Relaxed structures from a DFT study of the W vacancy at the 1/2⟨111⟩ 71° mixed dislocation in W (Im-3m)

They can include metastable forms and reference structures, such as a clean host or a free molecule. Learned potentials proposed many of the starting structures, and made any amorphous part.

The defect in the dipole's cell (W608), relaxed in PBEsol with the first 426 atoms held:
608
Lattice="37.532 0 -0.4553 1.2473 31.2353 0.4388 0 0 8.1959" pbc="T T T"
W 36.922 8.81 -0.157
W 33.022 10.916 -0.154
W 36.726 13.341 -0.213
W 25.342 1.913 -0.13
W 33.29 2.059 -0.055
W 29.279 4.149 -0.1
W 21.42 4.219 -0.142
W 37.208 4.397 -0.07
W 25.363 6.362 -0.116
W 33.159 6.452 -0.11
W 17.566 6.561 -0.118
W 29.231 8.595 -0.12
W 21.526 8.669 -0.101
W 25.385 10.83 -0.106
W 17.797 11.057 -0.054
W 29.192 13.066 -0.135
W 21.614 13.177 -0.065
W 37.399 0.061 0.01
W 13.908 8.953 -0.039
W 6.756 9.249 0.12
W 10.371 11.446 0.058
W 2.994 11.273 0.212
W 26.29 24.372 0.174
W 22.369 26.709 0.159
W 22.564 31.059 0.244
W 3.523 6.744 0.343
W 26.559 28.706 0.284
W 30.724 26.583 0.443
W 30.574 30.956 0.372
W 3.838 2.419 0.469
W 34.691 28.949 0.456
W 7.907 4.784 0.565
W 35.304 20.107 0.642
W 34.958 24.601 0.555
W 20.04 2.066 0.737
W 11.978 2.424 0.666
W 35.546 11.012 0.735
W 35.432 15.554 0.689
W 31.661 17.626 0.715
W 31.445 22.164 0.694
W 27.98 1.911 0.811
W 24.043 4.155 0.781
W 31.907 4.207 0.823
W 16.131 4.413 0.751
W 27.957 6.356 0.797
W 20.171 6.474 0.792
W 35.771 6.537 0.798
W 12.288 6.76 0.789
W 24.091 8.611 0.802
W 31.803 8.641 0.783
W 16.423 8.842 0.838
W 27.934 10.818 0.79
W 20.313 10.959 0.836
W 24.13 13.098 0.822
W 31.718 13.124 0.751
W 27.919 15.289 0.785
W 24.166 17.601 0.849
W 27.91 19.725 0.782
W 35.968 2.169 0.872
W 12.826 11.303 0.92
W 20.399 15.504 0.876
W 24.369 22.143 0.865
W 9.076 9.259 1.008
W 1.271 26.945 0.972
W 5.451 11.428 1.072
W 1.678 13.475 1.123
W 1.591 18.018 1.079
W 25.101 26.576 1.12
W 21.138 28.942 1.104
W 1.912 8.925 1.174
W 25.244 30.956 1.188
W 2.36 4.516 1.311
W 6.277 6.861 1.318
W 29.261 28.708 1.277
W 33.258 31.059 1.315
W 2.561 0.18 1.399
W 6.558 2.53 1.437
W 29.542 24.377 1.395
W 33.459 26.722 1.402
W 37.383 29.07 1.386
W 37.806 20.226 1.523
W 33.908 22.313 1.539
W 37.581 24.701 1.46
W 14.682 2.297 1.61
W 10.719 4.663 1.593
W 34.229 13.221 1.635
W 37.92 15.684 1.569
W 34.142 17.763 1.59
W 30.37 19.81 1.641
W 22.698 1.971 1.667
W 30.627 1.967 1.747
W 26.66 4.128 1.707
W 18.784 4.309 1.671
W 34.549 4.293 1.742
W 22.768 6.404 1.702
W 30.556 6.389 1.712
W 14.949 6.658 1.708
W 26.66 8.584 1.707
W 18.968 8.748 1.732
W 34.368 8.715 1.682
W 30.483 10.849 1.685
W 22.843 10.88 1.731
W 26.659 13.057 1.709
W 30.436 15.331 1.663
W 26.661 17.521 1.716
W 26.745 21.979 1.705
W 11.452 9.096 1.848
W 15.3 11.17 1.795
W 19.111 13.28 1.779
W 22.894 15.396 1.759
W 22.994 19.936 1.793
W 7.911 11.514 1.931
W 23.532 24.479 1.924
W 4.376 9.074 2.019
W 4.16 13.613 1.998
W 23.842 28.814 2.048
W 19.877 31.177 2.043
W 0.517 11.131 2.072
W 27.912 26.455 2.149
W 27.909 30.916 2.146
W 0.861 6.637 2.158
W 31.981 28.82 2.245
W 35.952 31.177 2.249
W 1.129 2.289 2.257
W 5.096 4.655 2.27
W 36.144 26.841 2.329
W 9.261 2.533 2.429
W 36.43 22.428 2.415
W 32.297 24.494 2.371
W 17.369 2.176 2.541
W 9.531 6.867 2.54
W 36.726 13.341 2.519
W 32.94 15.429 2.542
W 36.627 17.897 2.471
W 32.826 19.965 2.501
W 25.342 1.913 2.602
W 29.279 4.149 2.632
W 21.42 4.219 2.59
W 13.451 4.529 2.555
W 25.363 6.362 2.616
W 33.159 6.452 2.622
W 17.566 6.561 2.614
W 29.231 8.595 2.612
W 21.526 8.669 2.631
W 36.922 8.81 2.575
W 25.385 10.83 2.626
W 33.022 10.916 2.578
W 29.192 13.066 2.597
W 25.4 15.314 2.639
W 29.167 17.53 2.582
W 29.065 21.989 2.593
W 37.399 0.061 2.742
W 33.29 2.059 2.677
W 37.208 4.397 2.662
W 13.908 8.953 2.693
W 17.797 11.057 2.678
W 21.614 13.177 2.667
W 21.683 17.723 2.705
W 25.449 19.793 2.655
W 10.371 11.446 2.79
W 2.529 29.18 2.769
W 6.756 9.249 2.852
W 2.994 11.273 2.944
W 2.88 15.809 2.904
W 26.289 24.372 2.905
W 22.369 26.709 2.891
W 26.559 28.706 3.016
W 22.564 31.059 2.976
W 3.523 6.744 3.075
W 30.574 30.956 3.104
W 3.838 2.419 3.201
W 30.724 26.583 3.175
W 34.69 28.949 3.188
W 7.907 4.784 3.297
W 34.958 24.601 3.287
W 11.978 2.424 3.398
W 35.432 15.554 3.421
W 31.661 17.626 3.447
W 35.304 20.107 3.374
W 31.445 22.164 3.426
W 27.98 1.911 3.543
W 20.04 2.066 3.469
W 24.043 4.155 3.513
W 16.131 4.413 3.483
W 27.957 6.356 3.529
W 20.171 6.474 3.524
W 35.771 6.537 3.53
W 12.288 6.76 3.521
W 24.091 8.611 3.534
W 31.803 8.641 3.515
W 27.934 10.818 3.522
W 35.546 11.012 3.467
W 31.718 13.124 3.483
W 27.919 15.289 3.517
W 27.909 19.725 3.514
W 35.968 2.169 3.604
W 31.907 4.207 3.555
W 16.423 8.842 3.57
W 20.313 10.959 3.568
W 24.13 13.098 3.554
W 20.399 15.504 3.608
W 24.166 17.601 3.581
W 24.369 22.143 3.597
W 9.076 9.259 3.741
W 12.826 11.303 3.652
W 1.271 26.945 3.704
W 5.451 11.428 3.804
W 1.591 18.018 3.811
W 21.138 28.942 3.835
W 1.912 8.925 3.906
W 1.678 13.475 3.855
W 25.101 26.576 3.852
W 25.244 30.956 3.92
W 2.36 4.516 4.043
W 6.277 6.861 4.05
W 29.261 28.708 4.009
W 33.258 31.059 4.047
W 2.561 0.18 4.131
W 29.542 24.378 4.127
W 33.459 26.722 4.134
W 37.383 29.07 4.118
W 6.558 2.53 4.169
W 37.581 24.701 4.192
W 14.682 2.297 4.342
W 10.719 4.663 4.325
W 37.92 15.684 4.301
W 34.142 17.763 4.322
W 37.806 20.226 4.255
W 33.908 22.313 4.271
W 22.698 1.971 4.399
W 26.66 4.128 4.439
W 18.784 4.309 4.403
W 22.768 6.404 4.434
W 30.556 6.389 4.444
W 14.949 6.658 4.44
W 26.66 8.584 4.439
W 34.368 8.715 4.414
W 30.483 10.849 4.417
W 26.659 13.057 4.441
W 34.229 13.221 4.367
W 30.436 15.331 4.395
W 26.661 17.521 4.448
W 30.37 19.81 4.373
W 26.745 21.979 4.436
W 30.627 1.967 4.479
W 34.549 4.293 4.474
W 18.968 8.748 4.464
W 22.843 10.88 4.463
W 15.3 11.17 4.526
W 19.111 13.28 4.511
W 22.894 15.396 4.491
W 22.995 19.936 4.525
W 11.452 9.096 4.58
W 7.911 11.514 4.663
W 4.16 13.613 4.73
W 23.532 24.479 4.656
W 4.376 9.074 4.751
W 0.517 11.131 4.804
W 23.842 28.814 4.78
W 19.877 31.177 4.775
W 0.861 6.637 4.89
W 27.912 26.455 4.881
W 27.908 30.916 4.878
W 1.129 2.289 4.989
W 5.096 4.655 5.002
W 31.981 28.82 4.977
W 35.952 31.177 4.981
W 36.43 22.428 5.147
W 32.297 24.494 5.102
W 36.144 26.841 5.061
W 9.261 2.533 5.161
W 36.627 17.897 5.203
W 32.826 19.965 5.233
W 25.342 1.913 5.334
W 17.369 2.176 5.273
W 21.42 4.219 5.322
W 13.451 4.529 5.287
W 25.363 6.362 5.348
W 17.566 6.561 5.346
W 9.53 6.866 5.272
W 29.231 8.595 5.344
W 36.922 8.81 5.307
W 33.022 10.916 5.31
W 29.192 13.066 5.329
W 36.726 13.341 5.251
W 32.94 15.429 5.274
W 29.167 17.53 5.314
W 29.065 21.989 5.325
W 33.29 2.059 5.409
W 29.279 4.149 5.364
W 37.207 4.397 5.394
W 33.159 6.452 5.354
W 21.526 8.669 5.363
W 13.908 8.953 5.425
W 25.385 10.83 5.358
W 17.797 11.057 5.41
W 21.614 13.177 5.399
W 25.4 15.314 5.371
W 21.683 17.723 5.437
W 25.449 19.793 5.387
W 37.399 0.061 5.474
W 10.371 11.446 5.522
W 2.529 29.18 5.501
W 6.756 9.249 5.584
W 2.88 15.809 5.636
W 26.29 24.372 5.637
W 22.369 26.709 5.623
W 2.994 11.273 5.676
W 26.559 28.706 5.748
W 22.564 31.059 5.708
W 3.523 6.744 5.807
W 30.574 30.956 5.836
W 3.838 2.419 5.933
W 30.724 26.583 5.907
W 34.69 28.949 5.92
W 7.907 4.784 6.029
W 34.958 24.601 6.019
W 11.978 2.424 6.13
W 35.304 20.107 6.106
W 20.04 2.066 6.201
W 24.043 4.155 6.245
W 16.131 4.413 6.215
W 31.803 8.641 6.246
W 35.546 11.012 6.199
W 31.718 13.124 6.215
W 27.919 15.289 6.249
W 35.432 15.554 6.153
W 31.661 17.626 6.179
W 27.909 19.725 6.246
W 31.445 22.164 6.158
W 27.98 1.911 6.275
W 35.968 2.169 6.336
W 31.907 4.207 6.287
W 27.957 6.356 6.261
W 20.171 6.474 6.256
W 35.771 6.537 6.262
W 12.288 6.76 6.253
W 24.091 8.611 6.266
W 16.423 8.842 6.302
W 27.934 10.818 6.254
W 20.313 10.959 6.3
W 24.13 13.098 6.286
W 20.399 15.504 6.34
W 24.166 17.601 6.313
W 24.369 22.143 6.329
W 12.826 11.303 6.384
W 1.271 26.945 6.436
W 9.076 9.26 6.472
W 5.451 11.428 6.536
W 1.591 18.018 6.543
W 1.912 8.925 6.638
W 1.678 13.475 6.587
W 25.101 26.576 6.584
W 21.138 28.942 6.567
W 29.261 28.708 6.741
W 25.244 30.956 6.652
W 2.36 4.516 6.775
W 6.277 6.861 6.782
W 33.258 31.059 6.779
W 2.561 0.18 6.863
W 6.558 2.53 6.901
W 29.542 24.377 6.859
W 37.581 24.701 6.924
W 33.459 26.722 6.866
W 37.383 29.07 6.85
W 37.92 15.684 7.033
W 37.806 20.226 6.987
W 33.908 22.313 7.003
W 22.698 1.971 7.132
W 14.682 2.297 7.074
W 18.784 4.309 7.135
W 10.719 4.663 7.057
W 34.368 8.715 7.146
W 30.483 10.849 7.149
W 34.229 13.221 7.099
W 30.436 15.331 7.127
W 34.142 17.763 7.054
W 30.37 19.81 7.105
W 30.627 1.967 7.211
W 26.66 4.128 7.171
W 34.549 4.293 7.206
W 22.768 6.404 7.166
W 30.556 6.389 7.176
W 14.949 6.658 7.172
W 26.66 8.584 7.171
W 18.968 8.748 7.196
W 22.843 10.88 7.195
W 26.659 13.057 7.173
W 19.111 13.28 7.243
W 22.894 15.396 7.223
W 26.661 17.521 7.18
W 26.745 21.979 7.169
W 11.452 9.096 7.312
W 15.3 11.17 7.259
W 22.995 19.936 7.257
W 7.911 11.514 7.395
W 23.532 24.479 7.388
W 4.376 9.074 7.483
W 0.517 11.131 7.536
W 4.16 13.613 7.462
W 23.842 28.814 7.512
W 19.877 31.177 7.507
W 0.861 6.637 7.622
W 27.912 26.455 7.613
W 27.909 30.916 7.61
W 1.129 2.289 7.721
W 5.096 4.655 7.734
W 31.981 28.82 7.709
W 35.952 31.177 7.713
W 32.297 24.494 7.835
W 36.144 26.841 7.793
W 9.261 2.532 7.893
W 36.627 17.897 7.935
W 36.43 22.428 7.879
W 17.369 2.176 8.005
W 13.451 4.529 8.019
W 9.531 6.866 8.004
W 32.94 15.429 8.006
W 29.167 17.53 8.046
W 32.826 19.965 7.965
W 25.4 15.314 8.103
W 25.449 19.793 8.119
W 29.065 21.989 8.057
W 21.683 17.723 8.169
W 2.529 29.18 8.234
W 2.88 15.809 8.368
W 6.654 13.711 0.131
W 7.912 0.32 0.568
W 15.941 0.059 0.672
W 16.619 13.396 0.892
W 16.705 17.963 0.936
W 20.518 20.07 0.918
W 9.16 13.72 0.996
W 12.926 15.848 0.956
W 9.173 18.202 0.996
W 5.344 20.394 1.03
W 12.967 20.38 0.975
W 1.455 22.524 1.033
W 16.828 22.492 0.973
W 9.186 22.655 0.999
W 20.869 24.58 1.005
W 5.27 24.849 1.004
W 13.038 24.814 1.004
W 17.031 26.927 1.044
W 9.171 27.093 1
W 5.195 29.271 0.968
W 13.121 29.262 1.047
W 5.387 15.91 1.05
W 10.575 0.279 1.526
W 15.42 15.737 1.839
W 19.198 17.849 1.822
W 11.655 13.642 1.864
W 7.905 15.956 1.927
W 11.695 18.146 1.893
W 15.501 20.279 1.879
W 7.89 20.427 1.927
W 19.391 22.397 1.873
W 4.022 22.598 1.933
W 11.729 22.629 1.91
W 15.643 24.766 1.925
W 7.865 24.878 1.919
W 3.917 27.031 1.891
W 11.78 27.08 1.935
W 7.843 29.323 1.902
W 4.106 18.117 1.963
W 19.685 26.825 1.962
W 15.777 29.17 1.979
W 5.247 0.28 2.341
W 13.254 0.178 2.47
W 14.136 13.518 2.741
W 17.909 15.622 2.723
W 10.419 15.931 2.804
W 14.202 18.071 2.781
W 6.635 18.176 2.846
W 18.02 20.187 2.765
W 10.44 20.415 2.81
W 21.909 22.286 2.752
W 6.602 22.645 2.838
W 14.287 22.57 2.805
W 18.249 24.674 2.829
W 2.664 24.787 2.825
W 10.46 24.872 2.821
W 6.547 27.089 2.812
W 10.478 29.321 2.841
W 6.655 13.711 2.862
W 2.802 20.324 2.869
W 14.393 27.009 2.859
W 18.449 29.061 2.905
W 7.913 0.321 3.3
W 15.94 0.059 3.405
W 16.619 13.395 3.625
W 9.161 13.72 3.728
W 12.928 15.848 3.689
W 16.705 17.962 3.669
W 9.169 18.193 3.734
W 20.518 20.07 3.65
W 12.975 20.364 3.724
W 16.839 22.491 3.71
W 9.168 22.655 3.75
W 20.868 24.58 3.737
W 5.269 24.847 3.738
W 9.167 27.101 3.737
W 5.195 29.27 3.699
W 5.386 15.91 3.783
W 5.343 20.395 3.764
W 1.456 22.524 3.765
W 13.048 24.829 3.754
W 17.03 26.929 3.778
W 13.123 29.262 3.782
W 10.575 0.279 4.258
W 11.654 13.642 4.596
W 15.419 15.739 4.571
W 19.198 17.849 4.554
W 11.689 18.146 4.622
W 15.504 20.284 4.607
W 19.393 22.397 4.606
W 11.73 22.629 4.648
W 7.869 24.884 4.647
W 3.916 27.031 4.623
W 7.842 29.325 4.634
W 7.904 15.954 4.66
W 4.106 18.117 4.695
W 7.894 20.421 4.654
W 4.024 22.598 4.665
W 15.646 24.759 4.652
W 19.685 26.824 4.694
W 11.773 27.08 4.663
W 15.775 29.168 4.711
W 5.247 0.28 5.074
W 13.254 0.178 5.202
W 14.136 13.517 5.472
W 17.909 15.622 5.455
W 10.421 15.931 5.538
W 14.199 18.078 5.517
W 18.018 20.185 5.499
W 21.91 22.286 5.485
W 6.545 27.088 5.546
W 6.655 13.711 5.595
W 6.634 18.178 5.58
W 2.801 20.324 5.601
W 10.448 20.431 5.56
W 6.612 22.645 5.575
W 14.269 22.569 5.555
W 18.248 24.675 5.562
W 2.663 24.786 5.557
W 10.47 24.856 5.572
W 14.387 27 5.597
W 18.449 29.061 5.637
W 10.479 29.321 5.575
W 7.912 0.32 6.032
W 15.941 0.06 6.136
W 16.619 13.395 6.356
W 12.925 15.852 6.42
W 16.703 17.966 6.4
W 20.518 20.07 6.383
W 16.845 22.491 6.44
W 5.195 29.27 6.432
W 9.161 13.721 6.461
W 5.387 15.911 6.515
W 9.166 18.187 6.463
W 5.348 20.394 6.495
W 12.964 20.383 6.457
W 1.454 22.524 6.497
W 9.194 22.656 6.483
W 20.868 24.58 6.469
W 5.274 24.849 6.469
W 13.034 24.807 6.488
W 17.028 26.923 6.509
W 9.162 27.106 6.466
W 13.119 29.258 6.513
W 10.575 0.279 6.99
W 11.655 13.642 7.328
W 15.419 15.74 7.3
W 19.198 17.849 7.286
W 15.493 20.288 7.341
W 19.391 22.397 7.341
W 7.905 15.956 7.394
W 4.106 18.117 7.427
W 11.692 18.155 7.356
W 7.902 20.43 7.388
W 4.025 22.598 7.394
W 15.634 24.757 7.386
W 7.876 24.875 7.381
W 19.685 26.825 7.426
W 3.916 27.031 7.355
W 11.776 27.068 7.397
W 15.776 29.168 7.44
W 7.843 29.322 7.369
W 5.247 0.281 7.806
W 13.254 0.178 7.933
W 14.136 13.518 8.204
W 17.909 15.622 8.187
W 14.205 18.065 8.247
W 18.014 20.186 8.23
W 21.91 22.287 8.215
W 10.422 15.934 8.269
W 6.636 18.181 8.311
W 2.802 20.324 8.332
W 10.453 20.439 8.272
W 6.596 22.645 8.304
W 14.26 22.571 8.266
W 18.244 24.675 8.293
W 2.664 24.786 8.288
W 10.471 24.853 8.285
W 14.397 27.015 8.325
W 6.548 27.085 8.277
W 10.481 29.317 8.306
W 18.449 29.061 8.369
